Relaxed crystal structures

Y3Ge7 (Cmmm), relaxed in r2SCAN:
{"group": "Cmmm", "cell": {"a": 4.017, "b": 24.998, "c": 4.121}, "sites": [["Y", "2a", 0, 0, 0], ["Y", "4i", 0, 0.1819, 0], ["Ge", "2c", 0.5, 0, 0.5], ["Ge", "4i", 0, 0.408, 0], ["Ge", "4j", 0, 0.093, 0.5], ["Ge", "4j", 0, 0.2819, 0.5]]}
